Relaxed structures: CdTiGa2

Superlattices of CdTiGa2 and CdTiAl2 were built with (100) interfaces. Each has n planes of Ga and then n of Al, and n was varied. Each stands free: its atoms and lattice relaxed, so the two kinds of layer share one in-plane lattice. The two pure crystals are given unstrained, in the same structure.

CdTiGa2 (P4/mmm), relaxed in rev-vdW-DF2 (VASP):
{"group": "P4/mmm", "cell": {"a": 4.128, "c": 3.951}, "sites": [["Cd", "1a", 0, 0, 0], ["Ga", "2e", 0, 0.5, 0.5], ["Ti", "1c", 0.5, 0.5, 0]]}

CdTiGa2 (P4/mmm), relaxed in mBEEF (VASP):
{"group": "P4/mmm", "cell": {"a": 4.09, "c": 3.953}, "sites": [["Cd", "1a", 0, 0, 0], ["Ga", "2e", 0, 0.5, 0.5], ["Ti", "1c", 0.5, 0.5, 0]]}

CdTiGa2 (P4/mmm), relaxed in LDA (SIESTA):
{"group": "P4/mmm", "cell": {"a": 4.046, "c": 3.882}, "sites": [["Cd", "1a", 0, 0, 0], ["Ga", "2e", 0, 0.5, 0.5], ["Ti", "1c", 0.5, 0.5, 0]]}

CdTiAlGa (Pmmm), 1 + 1 superlattice, relaxed in PBEsol (our DFT code):
{"group": "Pmmm", "cell": {"a": 3.948, "b": 4.054, "c": 4.094}, "sites": [["Al", "1f", 0.5, 0.5, 0], ["Cd", "1a", 0, 0, 0], ["Ga", "1d", 0.5, 0, 0.5], ["Ti", "1g", 0, 0.5, 0.5]]}

CdTiAlGa (Pmmm), 1 + 1 superlattice, relaxed in rev-vdW-DF2 (VASP):
{"group": "Pmmm", "cell": {"a": 3.982, "b": 4.085, "c": 4.128}, "sites": [["Al", "1f", 0.5, 0.5, 0], ["Cd", "1a", 0, 0, 0], ["Ga", "1d", 0.5, 0, 0.5], ["Ti", "1g", 0, 0.5, 0.5]]}

CdTiAlGa (Pmmm), 1 + 1 superlattice, relaxed in mBEEF (VASP):
{"group": "Pmmm", "cell": {"a": 3.964, "b": 4.047, "c": 4.127}, "sites": [["Al", "1f", 0.5, 0.5, 0], ["Cd", "1a", 0, 0, 0], ["Ga", "1d", 0.5, 0, 0.5], ["Ti", "1g", 0, 0.5, 0.5]]}

CdTiAlGa (Pmmm), 1 + 1 superlattice, relaxed in HSE06 (our DFT code):
{"group": "Pmmm", "cell": {"a": 3.977, "b": 4.09, "c": 4.117}, "sites": [["Al", "1f", 0.5, 0.5, 0], ["Cd", "1a", 0, 0, 0], ["Ga", "1d", 0.5, 0, 0.5], ["Ti", "1g", 0, 0.5, 0.5]]}

CdTiAlGa (Pmmm), 1 + 1 superlattice, relaxed in LDA (SIESTA):
{"group": "Pmmm", "cell": {"a": 3.917, "b": 4.009, "c": 4.059}, "sites": [["Al", "1f", 0.5, 0.5, 0], ["Cd", "1a", 0, 0, 0], ["Ga", "1d", 0.5, 0, 0.5], ["Ti", "1g", 0, 0.5, 0.5]]}

CdTiAlGa (Pmm2), 2 + 2 superlattice, relaxed in PBEsol (our DFT code):
{"group": "Pmm2", "cell": {"a": 3.937, "b": 4.082, "c": 8.168}, "sites": [["Al", "1c", 0.5, 0, 0.7512], ["Al", "1d", 0.5, 0.5, 0.9996], ["Cd", "1a", 0, 0, 0.5006], ["Cd", "1a", 0, 0, 0.9985], ["Ga", "1c", 0.5, 0, 0.2471], ["Ga", "1d", 0.5, 0.5, 0.5023], ["Ti", "1b", 0, 0.5, 0.253], ["Ti", "1b", 0, 0.5, 0.7476]]}

CdTiAlGa (Pmmm), 3 + 3 superlattice, relaxed in r2SCAN (our DFT code):
{"group": "Pmmm", "cell": {"a": 3.967, "b": 4.098, "c": 12.335}, "sites": [["Al", "1d", 0.5, 0, 0.5], ["Al", "2t", 0.5, 0.5, 0.3337], ["Cd", "1a", 0, 0, 0], ["Cd", "2q", 0, 0, 0.3344], ["Ga", "1f", 0.5, 0.5, 0], ["Ga", "2s", 0.5, 0, 0.1693], ["Ti", "1g", 0, 0.5, 0.5], ["Ti", "2r", 0, 0.5, 0.1648]]}

CdTiAlGa (Pmmm), 3 + 3 superlattice, relaxed in PBEsol (our DFT code):
{"group": "Pmmm", "cell": {"a": 3.944, "b": 4.073, "c": 12.267}, "sites": [["Al", "1d", 0.5, 0, 0.5], ["Al", "2t", 0.5, 0.5, 0.3333], ["Cd", "1a", 0, 0, 0], ["Cd", "2q", 0, 0, 0.3341], ["Ga", "1f", 0.5, 0.5, 0], ["Ga", "2s", 0.5, 0, 0.1687], ["Ti", "1g", 0, 0.5, 0.5], ["Ti", "2r", 0, 0.5, 0.1646]]}

CdTiAl2 (P4/mmm), relaxed in PBEsol (our DFT code):
{"group": "P4/mmm", "cell": {"a": 4.088, "c": 3.955}, "sites": [["Al", "2e", 0, 0.5, 0.5], ["Cd", "1a", 0, 0, 0], ["Ti", "1c", 0.5, 0.5, 0]]}

CdTiAl2 (P4/mmm), relaxed in rev-vdW-DF2 (VASP):
{"group": "P4/mmm", "cell": {"a": 4.115, "c": 3.985}, "sites": [["Al", "2e", 0, 0.5, 0.5], ["Cd", "1a", 0, 0, 0], ["Ti", "1c", 0.5, 0.5, 0]]}

CdTiAl2 (P4/mmm), relaxed in mBEEF (VASP):
{"group": "P4/mmm", "cell": {"a": 4.097, "c": 3.96}, "sites": [["Al", "2e", 0, 0.5, 0.5], ["Cd", "1a", 0, 0, 0], ["Ti", "1c", 0.5, 0.5, 0]]}

CdTiAl2 (P4/mmm), relaxed in HSE06 (our DFT code):
{"group": "P4/mmm", "cell": {"a": 4.112, "c": 3.979}, "sites": [["Al", "2e", 0, 0.5, 0.5], ["Cd", "1a", 0, 0, 0], ["Ti", "1c", 0.5, 0.5, 0]]}
